Relaxed point defects in AgPtSbS2 (Cmc21)

Each is one defect in a periodic cell, named by the atoms that it adds and removes. Nearby atoms may have rearranged, and its site needn't be the most stable one. Unless it was free, the lattice is the bulk crystal's, which may come from another functional.

One S vacancy (Ag10Pt10S19Sb10), loosely relaxed in r2SCAN:
49
Lattice="7.8806 0 -6.2038 5.9104 8.653 0 5.9104 -8.653 6.2038" pbc="T T T"
Sb 9.836 3.96 -5.606
S 9.895 -2.09 -4.012
S 11.682 6.507 -4.019
S 7.865 1.614 -3.798
S 11.862 1.582 -3.82
Pt 9.795 3.054 -3.167
Pt 13.788 3.082 -3.212
Ag 7.796 -0.778 -3.122
Ag 11.774 -0.68 -2.893
Ag 4.219 -0.428 -2.731
Sb 7.875 4.864 -2.714
Sb 9.837 -3.999 -2.507
Sb 11.78 4.599 -2.493
S 11.832 -6.544 -0.972
S 5.941 2.115 -0.972
S 9.845 2.099 -0.969
S 13.811 2.16 -0.977
S 3.95 -1.672 -0.675
S 7.875 -1.656 -0.719
S 11.894 -1.682 -0.579
S 15.696 -1.705 -0.602
S 5.892 6.995 -0.639
Ag 15.767 0.692 -0.167
Pt 5.915 -3.097 -0.06
Pt 9.87 -3.084 -0.056
Pt 13.794 -3.146 -0.142
Ag 11.882 0.729 -0.128
Pt 3.92 5.548 -0.057
Pt 7.87 5.55 -0.113
Ag 13.857 -7.895 -0.025
Ag 4.044 0.698 0.029
Ag 7.915 0.684 -0.033
Sb 11.829 -4.666 0.598
Sb 7.89 -4.633 0.596
Sb 5.914 4.002 0.559
Sb 9.814 3.998 0.553
S 5.917 -2.131 2.181
S 9.845 -2.129 2.197
S 9.834 -7.047 2.259
S 11.806 1.592 2.307
S 7.87 1.61 2.36
Pt 7.896 -5.612 3.003
Pt 11.866 -5.584 3.019
Pt 9.828 3.073 2.989
Ag 7.852 -0.64 3.321
Ag 11.537 -0.516 3.423
Sb 5.918 -4.065 3.651
Sb 9.88 -4.054 3.714
S 7.946 -6.577 5.234

One S vacancy (Ag10Pt10S19Sb10, charge +2), loosely relaxed in r2SCAN:
49
Lattice="7.8806 0 -6.2038 5.9104 8.653 0 5.9104 -8.653 6.2038" pbc="T T T"
Sb 9.838 4.006 -5.569
S 9.964 -2.099 -4.06
S 11.661 6.578 -4.082
S 11.815 1.616 -3.854
Pt 13.776 3.091 -3.189
Ag 7.851 -1.223 -3.141
Pt 9.958 3.064 -3.14
Ag 9.726 8.039 -2.919
Ag 11.884 -0.584 -2.832
Sb 9.86 -3.994 -2.499
Sb 7.874 4.536 -2.509
Sb 11.875 4.722 -2.491
S 5.936 2.113 -0.986
S 9.884 2.076 -0.978
S 11.788 -6.518 -0.897
S 13.813 2.162 -0.944
S 3.917 -1.641 -0.667
S 7.87 -1.572 -0.681
S 15.728 -1.63 -0.726
S 11.838 -1.616 -0.617
S 5.93 7 -0.648
Pt 5.89 -3.057 -0.053
Pt 9.854 -3.05 -0.063
Pt 13.79 -3.084 -0.054
Ag 4.053 0.715 -0.068
Pt 7.892 5.543 -0.085
Pt 3.924 5.589 -0.063
Ag 15.773 0.683 0.029
Ag 11.904 0.763 0
Ag 7.932 0.725 0.125
Sb 7.867 -4.609 0.6
Sb 11.802 -4.622 0.645
Sb 5.9 4.012 0.586
Sb 9.843 3.978 0.594
S 13.822 -2.176 2.193
S 5.813 -2.133 2.17
S 9.862 -2.062 2.152
S 9.832 -7.015 2.382
S 7.852 1.629 2.444
S 11.829 1.632 2.413
Pt 7.867 -5.562 3.021
Ag 7.782 -0.77 3.049
Pt 9.836 3.05 3.038
Pt 11.677 -5.549 3.068
Ag 11.888 -0.742 3.11
Sb 5.888 -4.018 3.722
Sb 9.745 -3.912 3.711
S 7.955 -6.503 5.268
Ag 5.972 -7.918 5.675

One S vacancy (Ag10Pt10S19Sb10, charge +1, atomic moments summing to 0.7 μB), loosely relaxed in r2SCAN:
49
Lattice="7.8806 0 -6.2038 5.9104 8.653 0 5.9104 -8.653 6.2038" pbc="T T T"
Sb 9.834 3.998 -5.559
S 9.961 -2.095 -4.072
S 11.684 6.604 -4.06
S 11.83 1.613 -3.843
Pt 13.778 3.1 -3.195
Ag 7.877 -1.172 -3.13
Pt 9.959 3.063 -3.138
Ag 11.897 -0.619 -2.88
Ag 9.733 8.035 -2.923
Sb 9.86 -3.992 -2.506
Sb 7.882 4.513 -2.518
Sb 11.865 4.732 -2.488
S 5.935 2.108 -0.991
S 9.912 2.089 -0.972
S 11.812 -6.518 -0.921
S 13.801 2.176 -0.944
S 3.924 -1.64 -0.669
S 7.886 -1.568 -0.673
S 15.732 -1.637 -0.681
S 5.919 6.984 -0.667
S 11.842 -1.626 -0.634
Pt 9.864 -3.056 -0.065
Pt 13.789 -3.094 -0.054
Pt 7.89 5.538 -0.098
Pt 3.911 5.587 -0.052
Pt 5.912 -3.045 -0.047
Ag 4.051 0.708 -0.029
Ag 11.921 0.733 0.03
Ag 15.777 0.723 -0.035
Ag 7.946 0.766 0.029
Sb 7.879 -4.605 0.614
Sb 11.815 -4.644 0.644
Sb 5.891 4.012 0.58
Sb 9.861 3.996 0.593
S 9.778 -2.047 2.144
S 13.813 -2.188 2.197
S 5.868 -2.116 2.188
S 9.832 -7.021 2.367
S 7.853 1.648 2.397
S 11.824 1.615 2.425
Pt 7.88 -5.565 3.031
Ag 11.83 -0.788 3.045
Pt 9.844 3.066 3.028
Pt 11.709 -5.565 3.053
Ag 7.776 -0.665 3.211
Sb 5.905 -4.018 3.719
Sb 9.785 -3.919 3.708
S 7.974 -6.505 5.271
Ag 5.997 -7.938 5.629

One S vacancy (Ag10Pt10S19Sb10, charge -2), loosely relaxed in r2SCAN:
49
Lattice="7.8806 0 -6.2038 5.9104 8.653 0 5.9104 -8.653 6.2038" pbc="T T T"
S 9.891 -2.057 -3.958
S 11.677 6.552 -4.043
S 11.873 1.599 -3.855
S 7.893 1.657 -3.789
Pt 9.834 3.099 -3.165
Pt 13.813 3.093 -3.197
Ag 7.809 -0.724 -3.11
Ag 11.773 -0.6 -2.811
Sb 7.912 4.907 -2.618
Sb 9.893 -3.995 -2.484
Sb 11.823 4.628 -2.519
S 11.796 -6.49 -0.909
S 3.892 -1.638 -0.893
S 5.965 2.133 -0.934
S 9.814 2.127 -0.949
S 13.902 2.158 -0.943
S 7.895 -1.63 -0.717
S 15.789 -1.595 -0.749
S 5.97 7.04 -0.665
S 11.892 -1.563 -0.524
Pt 5.929 -3.071 -0.122
Ag 11.901 0.869 -0.092
Pt 3.968 5.581 -0.063
Ag 13.819 -7.875 -0.007
Pt 9.912 -3.065 -0.038
Pt 13.854 -3.004 -0.043
Ag 3.988 0.659 -0.044
Pt 7.928 5.593 -0.033
Ag 7.888 0.681 0.081
Ag 15.766 0.572 0.319
Sb 7.906 -4.613 0.598
Sb 11.918 -4.589 0.646
Sb 15.745 -4.574 0.637
Sb 5.962 4.025 0.585
Sb 9.862 4.017 0.583
S 5.763 -2.114 2.093
S 9.944 -2.116 2.206
S 7.845 1.576 2.444
S 11.852 1.616 2.385
S 9.78 -7.244 2.588
Ag 14.98 -1.247 2.584
Ag 7.802 -0.862 2.929
Pt 7.891 -5.597 2.989
Pt 9.869 3.061 3.003
Pt 11.896 -5.572 3.052
Ag 11.928 -0.69 3.218
Sb 9.893 -4.07 3.726
Sb 5.92 -4.001 3.69
S 7.905 -6.47 5.278

One S vacancy (Ag10Pt10S19Sb10, charge -1, atomic moments summing to 0.8 μB), loosely relaxed in r2SCAN:
49
Lattice="7.8806 0 -6.2038 5.9104 8.653 0 5.9104 -8.653 6.2038" pbc="T T T"
S 9.87 -2.081 -3.994
S 11.671 6.498 -4.022
S 7.861 1.618 -3.807
S 11.865 1.562 -3.819
Pt 9.8 3.044 -3.172
Pt 13.793 3.067 -3.21
Ag 7.768 -0.772 -3.131
Ag 11.792 -0.704 -2.897
Ag 4.204 -0.429 -2.719
Sb 7.881 4.869 -2.701
Sb 9.852 -4.005 -2.511
Sb 11.787 4.584 -2.508
S 11.851 -6.514 -0.976
S 5.942 2.111 -0.969
S 9.822 2.095 -0.967
S 13.825 2.146 -0.974
S 3.944 -1.674 -0.677
S 7.875 -1.659 -0.729
S 11.886 -1.652 -0.568
S 15.719 -1.684 -0.593
S 5.893 6.992 -0.641
Ag 15.819 0.706 -0.155
Pt 5.918 -3.107 -0.089
Pt 9.873 -3.084 -0.058
Pt 13.798 -3.116 -0.094
Ag 11.871 0.757 -0.125
Pt 3.926 5.534 -0.056
Pt 7.874 5.545 -0.098
Ag 13.858 -7.902 -0.03
Ag 4.022 0.706 0.02
Ag 7.899 0.669 -0.017
Sb 15.728 -4.67 0.61
Sb 7.892 -4.636 0.587
Sb 11.851 -4.638 0.608
Sb 5.922 3.992 0.565
Sb 9.819 3.993 0.552
S 5.902 -2.137 2.143
S 9.848 -2.131 2.198
S 9.864 -7.057 2.256
S 11.805 1.604 2.316
S 7.851 1.586 2.363
Pt 7.887 -5.613 2.982
Pt 11.864 -5.58 3.018
Pt 9.842 3.069 2.973
Ag 7.842 -0.678 3.309
Ag 11.53 -0.518 3.416
Sb 9.866 -4.062 3.714
Sb 5.919 -4.044 3.668
S 7.936 -6.554 5.229
